Relaxed structures from a DFT study of an adlayer of acac on Ru(0001)

They can include metastable forms and reference structures, such as a clean host or a free molecule. Learned potentials proposed many of the starting structures, and made any amorphous part.

A slab (C25H35O10Ru64), relaxed in rev-vdW-DF2 with the first 32 atoms held:
134
Lattice="10.8425 0 0 -5.4212 9.3898 0 0 0 27.5" pbc="T T F"
Ru 0 1.565 6
Ru 2.711 1.565 6
Ru 5.421 1.565 6
Ru 8.132 1.565 6
Ru -1.355 3.912 6
Ru 1.355 3.912 6
Ru 4.066 3.912 6
Ru 6.777 3.912 6
Ru -2.711 6.26 6
Ru 0 6.26 6
Ru 2.711 6.26 6
Ru 5.421 6.26 6
Ru -4.066 8.607 6
Ru -1.355 8.607 6
Ru 1.355 8.607 6
Ru 4.066 8.607 6
Ru 1.355 0.783 8.138
Ru 4.066 0.783 8.138
Ru 6.777 0.783 8.138
Ru 9.487 0.783 8.138
Ru 0 3.13 8.138
Ru 2.711 3.13 8.138
Ru 5.421 3.13 8.138
Ru 8.132 3.13 8.138
Ru -1.355 5.477 8.138
Ru 1.355 5.477 8.138
Ru 4.066 5.477 8.138
Ru 6.777 5.477 8.138
Ru -2.711 7.825 8.138
Ru 0 7.825 8.138
Ru 2.711 7.825 8.138
Ru 5.421 7.825 8.138
Ru -1.361 3.911 10.234
Ru 0.003 1.564 10.275
Ru 2.719 1.568 10.282
Ru 5.432 1.571 10.278
Ru 8.132 1.55 10.272
Ru 1.367 3.896 10.271
Ru 4.081 3.903 10.283
Ru 6.775 3.897 10.286
Ru -2.696 6.279 10.285
Ru -0.002 6.259 10.257
Ru 2.725 6.263 10.252
Ru 5.43 6.265 10.27
Ru -4.053 8.603 10.277
Ru -1.363 8.605 10.28
Ru 1.367 8.605 10.277
Ru 4.064 8.6 10.273
Ru 1.343 0.791 12.33
Ru 4.086 0.793 12.313
Ru 6.815 0.786 12.3
Ru 8.157 3.11 12.314
Ru -0.06 3.184 12.289
Ru -1.343 5.446 12.294
Ru 1.381 5.489 12.285
Ru 4.072 5.476 12.319
Ru 6.789 5.493 12.309
Ru -0.015 7.802 12.311
Ru 5.398 7.828 12.299
Ru 9.488 0.716 12.365
Ru 2.689 3.13 12.366
Ru 5.444 3.107 12.382
Ru -2.725 7.833 12.398
Ru 2.69 7.781 12.395
H 0.45 1.916 13.714
O -1.403 3.865 13.976
H 5.299 0.468 14.074
H 3.602 1.282 14.123
H 7.628 5.104 14.138
H 1.444 5.709 14.122
H 6.113 6.205 14.167
C 2.117 6.655 14.303
O 9.841 0.117 14.42
O 4.105 5.443 14.394
O 0.038 7.722 14.408
O 2.465 3.139 14.513
O 5.588 3.103 14.457
O -2.729 7.84 14.494
C 0.988 1.33 14.556
C 4.524 0.978 14.708
C 6.959 5.762 14.761
C 1.241 7.662 14.845
C 3.26 6.103 15.044
C 0.042 0.426 15.106
C 1.836 2.268 15.213
C 5.141 2.207 15.287
C -1.305 3.786 15.334
C -3.094 6.9 15.312
H 4.161 0.225 15.42
H 8.253 2.138 15.351
H 0.665 4.53 15.543
H 6.508 5.083 15.498
H -0.598 5.784 15.509
H 6.546 0.155 15.879
C -0.348 4.784 15.891
C 1.643 8.584 15.949
C 8.833 2.821 15.982
H 2.719 8.772 15.962
H 5.45 8.072 16.307
C -5.246 9.154 16.437
C 3.396 6.115 16.534
C 5.221 2.227 16.676
C 1.963 2.366 16.703
C -2.848 6.849 16.686
H 4.228 5.459 16.825
H 3.586 7.126 16.919
H 1.34 8.148 16.918
H -4.263 9.31 16.886
H 2.504 3.282 16.969
H -0.345 4.815 16.983
H 2.453 5.781 16.997
H 10.221 0.132 17.106
H 4.841 1.321 17.147
H 2.531 1.501 17.084
H 0.971 2.351 17.178
H -3.244 5.956 17.169
O -1.856 8.951 17.215
O 6.087 4.366 17.316
C 8.794 2.485 17.405
C -2.217 7.8 17.545
C 5.673 3.223 17.601
O 8.392 1.361 17.738
H -1.977 4.479 18.288
C -1.644 3.455 18.497
H -0.549 3.461 18.625
C -1.986 7.363 18.985
C 5.602 2.806 19.063
H -0.974 6.932 19.073
H 6.297 1.97 19.242
H 4.593 2.445 19.318
H -2.706 6.603 19.317
H 8.757 3.104 19.438
H -2.028 8.239 19.645
H 5.868 3.653 19.707

A slab (C25H35O10Ru64), relaxed in rev-vdW-DF2 with the first 32 atoms held:
134
Lattice="10.8425 0 0 -5.4212 9.3898 0 0 0 27.5" pbc="T T F"
Ru 0 1.565 6
Ru 2.711 1.565 6
Ru 5.421 1.565 6
Ru 8.132 1.565 6
Ru -1.355 3.912 6
Ru 1.355 3.912 6
Ru 4.066 3.912 6
Ru 6.777 3.912 6
Ru -2.711 6.26 6
Ru 0 6.26 6
Ru 2.711 6.26 6
Ru 5.421 6.26 6
Ru -4.066 8.607 6
Ru -1.355 8.607 6
Ru 1.355 8.607 6
Ru 4.066 8.607 6
Ru 1.355 0.783 8.138
Ru 4.066 0.783 8.138
Ru 6.777 0.783 8.138
Ru 9.487 0.783 8.138
Ru 0 3.13 8.138
Ru 2.711 3.13 8.138
Ru 5.421 3.13 8.138
Ru 8.132 3.13 8.138
Ru -1.355 5.477 8.138
Ru 1.355 5.477 8.138
Ru 4.066 5.477 8.138
Ru 6.777 5.477 8.138
Ru -2.711 7.825 8.138
Ru 0 7.825 8.138
Ru 2.711 7.825 8.138
Ru 5.421 7.825 8.138
Ru 4.071 8.602 10.241
Ru 0.019 1.558 10.255
Ru 2.712 1.565 10.273
Ru 5.442 1.57 10.301
Ru 8.123 1.58 10.288
Ru -1.361 3.902 10.29
Ru 1.365 3.915 10.259
Ru 4.094 3.902 10.283
Ru 6.786 3.891 10.308
Ru 0.005 6.248 10.255
Ru 2.707 6.249 10.252
Ru -2.707 6.269 10.286
Ru 5.426 6.257 10.257
Ru -4.046 8.602 10.271
Ru -1.363 8.602 10.278
Ru 1.364 8.614 10.263
Ru 4.058 0.774 12.316
Ru 9.503 0.76 12.271
Ru 0.013 3.088 12.297
Ru 2.707 3.153 12.339
Ru -1.351 5.473 12.309
Ru 4.062 5.473 12.273
Ru 6.754 5.487 12.318
Ru 0.013 7.821 12.272
Ru 2.748 7.796 12.284
Ru 5.414 7.839 12.266
Ru 1.329 0.814 12.357
Ru 6.824 0.769 12.377
Ru 5.417 3.098 12.416
Ru 8.154 3.111 12.423
Ru 1.374 5.467 12.372
Ru -2.751 7.823 12.395
H 3.319 1.17 14.059
H -0.102 2.716 14.097
H -1.771 5.841 14.131
H 5.709 6.194 14.147
H 7.269 5.129 14.196
H 4.962 0.274 14.252
O 9.649 0.458 14.29
C 0.674 1.852 14.332
C 0.36 6.393 14.326
O 3.297 7.391 14.303
O 0.212 7.697 14.266
O 6.987 0.536 14.409
O 2.59 3.177 14.443
O 5.334 3.029 14.503
O -3.013 7.845 14.538
O 8.354 3.225 14.576
C 1.615 5.726 14.572
C 4.191 0.903 14.733
C -0.844 5.645 14.762
C 6.563 5.811 14.77
C -0.162 0.824 14.922
H -0.685 4.579 14.886
C 2.833 6.395 14.94
C 1.73 2.52 15.094
H 1.467 4.805 15.124
C 4.825 2.138 15.3
C -3.534 6.972 15.345
H 3.714 0.244 15.473
H 6.152 5.105 15.507
C 7.23 0.57 15.656
H -1.208 6.1 15.701
C 8.355 2.825 15.8
H 3.976 4.889 15.922
C 3.573 5.893 16.138
C 0.086 0.151 16.227
H 4.95 8.598 16.241
C 7.907 1.608 16.307
H 1.774 7.901 16.309
H 4.41 6.547 16.405
H 0.21 8.713 16.423
H -4.268 9.362 16.392
C 1.774 2.589 16.588
C 1.29 8.854 16.555
C 4.851 2.183 16.697
C -3.432 6.963 16.743
H -0.847 3.867 16.789
H -2.378 4.761 16.77
H 2.42 3.415 16.901
C -1.94 3.763 16.865
H -0.292 0.781 17.049
H 2.201 1.661 17.005
H 0.766 2.706 17.008
H 2.893 5.789 16.998
H 4.41 1.31 17.174
H 6.924 6.112 17.219
O 5.918 4.235 17.291
O -2.286 8.975 17.316
H 7.991 1.495 17.387
C 5.398 3.141 17.599
C -2.758 7.858 17.629
H 1.493 9.089 17.608
H 8.664 3.387 17.867
C 5.358 2.762 19.074
C -2.611 7.4 19.072
H 4.623 1.976 19.296
H -3.2 6.502 19.301
H -1.547 7.183 19.263
H 6.354 2.389 19.369
H 5.155 3.656 19.679
H -2.896 8.22 19.747

A slab (C25H35O10Ru64), relaxed in rev-vdW-DF2 with the first 32 atoms held:
134
Lattice="10.8425 0 0 -5.4212 9.3898 0 0 0 27.5" pbc="T T F"
Ru 0 1.565 6
Ru 2.711 1.565 6
Ru 5.421 1.565 6
Ru 8.132 1.565 6
Ru -1.355 3.912 6
Ru 1.355 3.912 6
Ru 4.066 3.912 6
Ru 6.777 3.912 6
Ru -2.711 6.26 6
Ru 0 6.26 6
Ru 2.711 6.26 6
Ru 5.421 6.26 6
Ru -4.066 8.607 6
Ru -1.355 8.607 6
Ru 1.355 8.607 6
Ru 4.066 8.607 6
Ru 1.355 0.783 8.138
Ru 4.066 0.783 8.138
Ru 6.777 0.783 8.138
Ru 9.487 0.783 8.138
Ru 0 3.13 8.138
Ru 2.711 3.13 8.138
Ru 5.421 3.13 8.138
Ru 8.132 3.13 8.138
Ru -1.355 5.477 8.138
Ru 1.355 5.477 8.138
Ru 4.066 5.477 8.138
Ru 6.777 5.477 8.138
Ru -2.711 7.825 8.138
Ru 0 7.825 8.138
Ru 2.711 7.825 8.138
Ru 5.421 7.825 8.138
Ru 1.365 3.913 10.238
Ru 0.022 1.548 10.257
Ru 2.713 1.565 10.285
Ru 5.439 1.577 10.302
Ru 8.126 1.575 10.284
Ru -1.354 3.919 10.255
Ru 4.097 3.905 10.296
Ru 6.779 3.904 10.289
Ru -2.696 6.277 10.287
Ru 0.005 6.268 10.264
Ru 2.724 6.252 10.257
Ru 5.42 6.259 10.264
Ru -4.045 8.607 10.283
Ru -1.359 8.601 10.284
Ru 1.368 8.607 10.271
Ru 4.059 8.593 10.263
Ru 6.803 0.748 12.33
Ru 4.07 0.783 12.33
Ru 9.498 0.776 12.295
Ru 0.005 3.096 12.268
Ru 8.165 3.147 12.321
Ru 2.7 3.175 12.337
Ru -1.323 5.447 12.338
Ru 1.331 5.476 12.272
Ru 4.051 5.502 12.311
Ru 6.77 5.496 12.311
Ru -0.005 7.795 12.292
Ru 5.43 7.846 12.283
Ru 1.337 0.824 12.39
Ru 5.44 3.109 12.407
Ru -2.708 7.819 12.416
Ru 2.676 7.779 12.379
H 3.435 1.185 14.13
H -0.057 2.725 14.109
H 7.429 5.186 14.094
O 3.549 6.57 14.127
O 1.797 8.849 14.132
O -1.521 4.553 14.21
H 5.134 0.394 14.251
C 0.716 1.886 14.331
H 5.874 6.257 14.286
O 9.625 0.573 14.364
O 5.466 3.064 14.5
O 2.528 3.36 14.455
O -2.707 7.781 14.535
C 4.335 0.956 14.79
C 6.772 5.817 14.773
C -0.089 0.831 14.903
H 0.76 5.607 14.92
C 1.749 2.6 15.096
C 4.928 2.219 15.333
C -3.227 6.908 15.346
C -1.047 4.643 15.447
C 3.329 6.619 15.409
C 2.152 8.822 15.382
H 3.933 0.26 15.542
H 6.444 5.06 15.499
H -0.501 6.722 15.471
H 7.21 1.517 15.591
H 4.139 4.655 15.708
C -0.051 5.735 15.668
H 8.766 2.887 15.875
C 2.678 7.686 16.009
H 5.259 8.428 16.032
C 0.276 0.04 16.109
C 7.354 0.632 16.218
H -4.063 9.357 16.241
C -1.451 3.661 16.323
C 3.915 5.559 16.279
C 1.835 2.555 16.582
C 4.938 2.327 16.722
H 0.391 5.729 16.667
H 4.851 5.92 16.736
C -3.113 6.904 16.741
H 6.453 0.484 16.835
H 8.192 0.807 16.909
H 2.357 1.638 16.904
H 2.413 3.408 16.948
H -0.163 0.531 16.998
H 0.836 2.53 17.028
H 3.228 5.334 17.108
H 2.712 7.72 17.1
H 4.42 1.517 17.233
O 6.478 4.082 17.208
H 7.28 6.034 17.219
O -1.997 8.946 17.279
C 5.718 3.169 17.583
C -2.556 7.878 17.625
C -1.213 3.469 17.735
O 9.39 2.358 18.249
H -1.022 5.571 18.307
C -0.686 4.577 18.626
H 0.417 4.566 18.628
C 5.662 2.851 19.069
C -2.726 7.623 19.114
H 4.846 2.167 19.337
H -3.085 6.611 19.343
H 6.622 2.394 19.358
H -3.453 8.353 19.508
H 5.568 3.788 19.637
H -1.774 7.81 19.631
H -1.019 4.378 19.652

A slab (C30H42O12Ru64), relaxed in rev-vdW-DF2 with the first 32 atoms held:
148
Lattice="10.8425 0 0 -5.4212 9.3898 0 0 0 27.5" pbc="T T F"
Ru 0 1.565 6
Ru 2.711 1.565 6
Ru 5.421 1.565 6
Ru 8.132 1.565 6
Ru -1.355 3.912 6
Ru 1.355 3.912 6
Ru 4.066 3.912 6
Ru 6.777 3.912 6
Ru -2.711 6.26 6
Ru 0 6.26 6
Ru 2.711 6.26 6
Ru 5.421 6.26 6
Ru -4.066 8.607 6
Ru -1.355 8.607 6
Ru 1.355 8.607 6
Ru 4.066 8.607 6
Ru 1.355 0.783 8.138
Ru 4.066 0.783 8.138
Ru 6.777 0.783 8.138
Ru 9.487 0.783 8.138
Ru 0 3.13 8.138
Ru 2.711 3.13 8.138
Ru 5.421 3.13 8.138
Ru 8.132 3.13 8.138
Ru -1.355 5.477 8.138
Ru 1.355 5.477 8.138
Ru 4.066 5.477 8.138
Ru 6.777 5.477 8.138
Ru -2.711 7.825 8.138
Ru 0 7.825 8.138
Ru 2.711 7.825 8.138
Ru 5.421 7.825 8.138
Ru 8.15 1.549 10.26
Ru 0.002 1.583 10.279
Ru 2.718 1.572 10.269
Ru 5.437 1.591 10.269
Ru -1.346 3.92 10.279
Ru 1.356 3.904 10.304
Ru 4.069 3.912 10.297
Ru 6.77 3.914 10.281
Ru 5.411 6.249 10.273
Ru -2.697 6.27 10.28
Ru -0.005 6.254 10.275
Ru 2.721 6.253 10.28
Ru -4.051 8.596 10.258
Ru -1.358 8.599 10.262
Ru 1.368 8.595 10.257
Ru 4.071 8.602 10.268
Ru 9.541 0.73 12.342
Ru 1.372 0.763 12.295
Ru 4.105 0.785 12.279
Ru 6.787 0.772 12.265
Ru 8.13 3.1 12.295
Ru 1.337 5.489 12.329
Ru 6.766 5.496 12.302
Ru -0.004 7.829 12.27
Ru 2.697 7.832 12.324
Ru 5.412 7.807 12.283
Ru 2.71 3.088 12.376
Ru 5.429 3.129 12.377
Ru -0.063 3.173 12.383
Ru -1.35 5.518 12.369
Ru 4.027 5.495 12.368
Ru -2.688 7.86 12.376
H 0.761 1.732 13.75
H 8.212 3.87 14.067
H 5.913 0.377 14.167
H 4.085 0.871 14.196
H 8.059 1.968 14.2
H 7.064 5.683 14.227
H 1.022 4.934 14.319
H 5.806 7.079 14.317
O 2.256 8.312 14.283
O 9.909 0.268 14.403
O 3.842 5.473 14.386
O -1.493 5.583 14.382
C 1.254 1.017 14.509
O 2.719 2.827 14.487
O 5.531 3.123 14.453
O -0.208 3.194 14.518
O -2.467 8.024 14.455
H 0.979 6.758 14.598
C 8.282 2.94 14.711
C 5.062 0.798 14.76
C 6.585 6.492 14.862
C 0.774 5.77 15.037
C 0.143 0.381 15.106
C 2.207 1.863 15.153
C 5.438 2.143 15.297
C -1.206 2.936 15.303
C -3.16 7.38 15.343
H 7.499 3.143 15.436
C -0.651 5.645 15.387
H 4.848 0.019 15.508
C 2.673 8.189 15.503
C 3.693 5.855 15.588
H 6.102 5.907 15.65
H 1.419 5.58 15.89
H 7.626 0.816 16.037
C 3.372 7.136 16.064
H 4.3 3.952 16.274
H 3.352 0.794 16.534
C 2.676 1.653 16.542
H 5.297 8.172 16.452
C 2.143 9.201 16.46
C 5.451 9.255 16.501
C 5.718 2.214 16.665
C -1.158 2.695 16.672
C 3.794 4.827 16.662
H -2.215 5.173 16.707
C -1.176 5.495 16.658
C -3.028 7.459 16.729
H 1.087 8.971 16.663
H 3.206 2.52 16.919
H 9.984 0.297 16.966
O 6.666 4.374 16.956
H 2.778 4.542 16.981
H 0.906 0.051 17.113
H 8.729 2.398 17.107
H 3.461 7.21 17.148
H 5.477 1.313 17.227
H 1.871 1.426 17.234
O -0.992 8.597 17.242
H -3.777 6.881 17.274
C 6.303 3.28 17.433
O 0.941 3.507 17.394
H 1.14 6.853 17.412
H 2.662 9.171 17.427
H 4.323 5.226 17.539
C -0.096 2.861 17.622
C -2.099 8.137 17.592
C -0.604 5.658 17.987
C 0.714 6.337 18.275
H 1.419 5.577 18.641
C 6.472 3.044 18.921
H 9.737 1.525 19.049
C -0.309 2.282 19.009
O -1.284 5.273 18.956
C -2.518 8.246 19.045
H 0.55 7.068 19.079
H -3.576 8.535 19.144
H 6.569 1.978 19.176
H 7.34 3.615 19.279
H 0.635 1.854 19.378
H 5.576 3.426 19.442
H -2.401 7.259 19.524
H -1.879 8.973 19.561
H -0.583 3.114 19.677

A slab (C30H42O12Ru64), relaxed in rev-vdW-DF2 with the first 32 atoms held:
148
Lattice="10.8425 0 0 -5.4212 9.3898 0 0 0 27.5" pbc="T T F"
Ru 0 1.565 6
Ru 2.711 1.565 6
Ru 5.421 1.565 6
Ru 8.132 1.565 6
Ru -1.355 3.912 6
Ru 1.355 3.912 6
Ru 4.066 3.912 6
Ru 6.777 3.912 6
Ru -2.711 6.26 6
Ru 0 6.26 6
Ru 2.711 6.26 6
Ru 5.421 6.26 6
Ru -4.066 8.607 6
Ru -1.355 8.607 6
Ru 1.355 8.607 6
Ru 4.066 8.607 6
Ru 1.355 0.783 8.138
Ru 4.066 0.783 8.138
Ru 6.777 0.783 8.138
Ru 9.487 0.783 8.138
Ru 0 3.13 8.138
Ru 2.711 3.13 8.138
Ru 5.421 3.13 8.138
Ru 8.132 3.13 8.138
Ru -1.355 5.477 8.138
Ru 1.355 5.477 8.138
Ru 4.066 5.477 8.138
Ru 6.777 5.477 8.138
Ru -2.711 7.825 8.138
Ru 0 7.825 8.138
Ru 2.711 7.825 8.138
Ru 5.421 7.825 8.138
Ru 8.149 1.547 10.267
Ru 0.007 1.588 10.29
Ru 2.721 1.565 10.272
Ru 5.447 1.58 10.284
Ru -1.348 3.922 10.281
Ru 1.354 3.905 10.288
Ru 4.075 3.898 10.275
Ru 6.778 3.911 10.273
Ru -0.002 6.248 10.279
Ru 5.423 6.243 10.258
Ru -2.698 6.28 10.274
Ru 2.721 6.265 10.259
Ru -4.046 8.61 10.261
Ru -1.356 8.601 10.276
Ru 1.376 8.601 10.269
Ru 4.061 8.602 10.278
Ru 6.809 0.748 12.295
Ru 1.368 0.783 12.316
Ru 4.11 0.787 12.303
Ru 8.125 3.106 12.301
Ru 1.361 5.482 12.293
Ru 4.046 5.476 12.289
Ru 6.762 5.493 12.287
Ru -0.006 7.808 12.291
Ru 5.433 7.802 12.269
Ru 9.546 0.747 12.35
Ru 2.703 3.102 12.354
Ru 5.423 3.147 12.355
Ru -0.062 3.229 12.397
Ru -1.377 5.535 12.38
Ru 2.693 7.815 12.389
Ru -2.716 7.88 12.384
H 0.701 1.792 13.716
H 8.075 3.924 14.056
O 3.159 6.23 14.06
H 3.875 1.097 14.196
H 8.165 2.022 14.213
H 5.544 7.397 14.241
H 5.658 0.555 14.285
H 6.661 5.869 14.274
O 2.069 8.836 14.256
O 9.83 0.417 14.431
O 2.628 2.954 14.45
O 5.462 3.271 14.411
O -1.679 5.593 14.394
H -0.315 7.742 14.384
O -0.206 3.431 14.52
O -2.655 8.085 14.49
C 1.174 1.141 14.55
H 0.908 6.413 14.633
C 8.278 3.017 14.706
C 4.807 1.007 14.828
C 6.246 6.75 14.84
C 0.085 6.977 15.104
C 0.038 0.563 15.16
C 2.08 2.048 15.169
C 5.224 2.358 15.307
C -1.212 3.185 15.301
H 7.471 3.131 15.431
C -1.031 6.084 15.422
C 3.25 6.329 15.359
C -3.461 7.566 15.356
C 2.404 8.665 15.487
H 4.513 0.288 15.605
H 4.132 4.425 15.635
H 5.649 6.276 15.623
H 0.432 7.529 15.973
C 3.006 7.516 16.012
H 7.411 1.277 16.152
C 3.476 5.118 16.158
H 2.484 4.651 16.289
C 7.367 0.253 16.513
C 10.679 0.156 16.587
C 2.441 1.975 16.604
H 4.977 8.489 16.604
H 3.126 1.132 16.735
C 5.412 2.535 16.677
C -1.176 3.061 16.689
H -2.434 5.241 16.741
C -1.49 5.781 16.69
C -3.387 7.667 16.747
H 6.319 0.031 16.765
O 6.414 4.678 16.801
H 9.842 0.732 16.989
H 2.927 2.881 16.953
H 8.715 2.759 17.133
H 3.114 7.489 17.096
H 0.709 0.283 17.218
H 1.577 1.785 17.232
H 3.865 5.369 17.153
H 5.12 1.691 17.301
H 6.675 7.112 17.267
O -1.391 8.86 17.283
H 7.94 0.153 17.443
C 5.995 3.648 17.367
O 0.866 4.008 17.441
H 1.149 6.414 17.534
C -2.483 8.352 17.625
C -0.147 3.324 17.658
C -0.943 6.04 18.02
C 0.408 6.659 18.299
H 0.292 7.752 18.37
C 6.094 3.554 18.878
O -1.644 5.707 18.993
H -1.017 1.886 19.077
C -0.389 2.788 19.06
C -2.917 8.49 19.07
H 2.061 0.103 19.209
H 6.175 2.516 19.234
H 6.951 4.152 19.221
H 5.178 3.982 19.322
H 0.757 6.28 19.268
H -3.654 7.734 19.367
H 0.576 2.586 19.546
H -0.901 3.574 19.638
H -2.04 8.424 19.726

A slab (C30H42O12Ru64), relaxed in rev-vdW-DF2 with the first 32 atoms held:
148
Lattice="10.8425 0 0 -5.4212 9.3898 0 0 0 27.5" pbc="T T F"
Ru 0 1.565 6
Ru 2.711 1.565 6
Ru 5.421 1.565 6
Ru 8.132 1.565 6
Ru -1.355 3.912 6
Ru 1.355 3.912 6
Ru 4.066 3.912 6
Ru 6.777 3.912 6
Ru -2.711 6.26 6
Ru 0 6.26 6
Ru 2.711 6.26 6
Ru 5.421 6.26 6
Ru -4.066 8.607 6
Ru -1.355 8.607 6
Ru 1.355 8.607 6
Ru 4.066 8.607 6
Ru 1.355 0.783 8.138
Ru 4.066 0.783 8.138
Ru 6.777 0.783 8.138
Ru 9.487 0.783 8.138
Ru 0 3.13 8.138
Ru 2.711 3.13 8.138
Ru 5.421 3.13 8.138
Ru 8.132 3.13 8.138
Ru -1.355 5.477 8.138
Ru 1.355 5.477 8.138
Ru 4.066 5.477 8.138
Ru 6.777 5.477 8.138
Ru -2.711 7.825 8.138
Ru 0 7.825 8.138
Ru 2.711 7.825 8.138
Ru 5.421 7.825 8.138
Ru 8.149 1.547 10.267
Ru 0.007 1.588 10.29
Ru 2.721 1.565 10.272
Ru 5.447 1.58 10.285
Ru -1.348 3.922 10.281
Ru 1.354 3.905 10.288
Ru 4.075 3.898 10.275
Ru 6.778 3.912 10.273
Ru -0.002 6.248 10.279
Ru 5.423 6.243 10.258
Ru -2.698 6.28 10.274
Ru 2.721 6.266 10.259
Ru -4.046 8.611 10.261
Ru -1.356 8.601 10.276
Ru 1.376 8.601 10.269
Ru 4.061 8.602 10.279
Ru 6.809 0.748 12.296
Ru 1.368 0.783 12.316
Ru 4.11 0.787 12.303
Ru 8.125 3.106 12.301
Ru 1.36 5.482 12.293
Ru 4.047 5.476 12.289
Ru 6.762 5.493 12.287
Ru -0.006 7.808 12.291
Ru 5.433 7.802 12.269
Ru 9.546 0.747 12.351
Ru 2.702 3.103 12.354
Ru 5.423 3.147 12.355
Ru -0.063 3.229 12.397
Ru -1.377 5.535 12.379
Ru 2.693 7.815 12.391
Ru -2.715 7.88 12.384
H 0.701 1.792 13.716
H 8.073 3.925 14.055
O 3.16 6.239 14.058
H 3.872 1.099 14.197
H 8.165 2.022 14.212
H 5.546 7.404 14.242
H 5.655 0.557 14.285
H 6.66 5.875 14.277
O 2.066 8.841 14.257
O 9.83 0.418 14.432
O 2.627 2.956 14.449
O 5.461 3.272 14.411
O -1.681 5.593 14.393
H -0.313 7.742 14.384
O -0.207 3.433 14.519
O -2.653 8.087 14.49
C 1.173 1.143 14.552
H 0.907 6.411 14.636
C 8.277 3.018 14.705
C 4.804 1.009 14.828
C 6.246 6.756 14.842
C 0.085 6.976 15.105
C 0.037 0.566 15.162
C 2.079 2.05 15.169
C 5.221 2.361 15.307
C -1.213 3.187 15.301
H 7.47 3.131 15.43
C -1.033 6.085 15.422
C 3.25 6.336 15.357
C -3.461 7.572 15.358
C 2.401 8.67 15.488
H 4.511 0.29 15.605
H 4.136 4.433 15.629
H 5.648 6.285 15.625
H 0.431 7.529 15.974
C 3.003 7.521 16.013
H 7.407 1.281 16.156
C 3.478 5.123 16.153
H 2.487 4.653 16.281
C 7.364 0.256 16.515
C 10.676 0.161 16.59
C 2.44 1.979 16.604
H 4.975 8.494 16.608
H 3.126 1.137 16.735
C 5.409 2.538 16.677
C -1.178 3.066 16.688
H -2.439 5.245 16.738
C -1.494 5.784 16.689
C -3.387 7.675 16.749
H 6.316 0.033 16.768
O 6.412 4.681 16.799
H 9.838 0.737 16.989
H 2.925 2.886 16.952
H 8.714 2.764 17.134
H 3.864 5.372 17.15
H 3.11 7.492 17.096
H 0.705 0.289 17.222
H 1.577 1.788 17.233
H 5.118 1.694 17.301
H 6.673 7.123 17.268
O -1.388 8.863 17.285
H 7.938 0.156 17.445
C 5.994 3.651 17.366
O 0.867 4.012 17.435
H 1.144 6.415 17.533
C -2.484 8.362 17.626
C -0.147 3.331 17.655
C -0.95 6.044 18.02
C 0.404 6.657 18.3
H 0.29 7.75 18.379
C 6.098 3.556 18.877
O -1.655 5.717 18.992
H -1.018 1.898 19.079
C -0.387 2.799 19.058
C -2.919 8.51 19.069
H 2.117 0.145 19.215
H 6.151 2.518 19.236
H 6.971 4.133 19.214
H 5.197 4.013 19.323
H 0.753 6.271 19.266
H -3.7 7.794 19.356
H 0.578 2.596 19.543
H -0.897 3.587 19.637
H -2.051 8.387 19.73
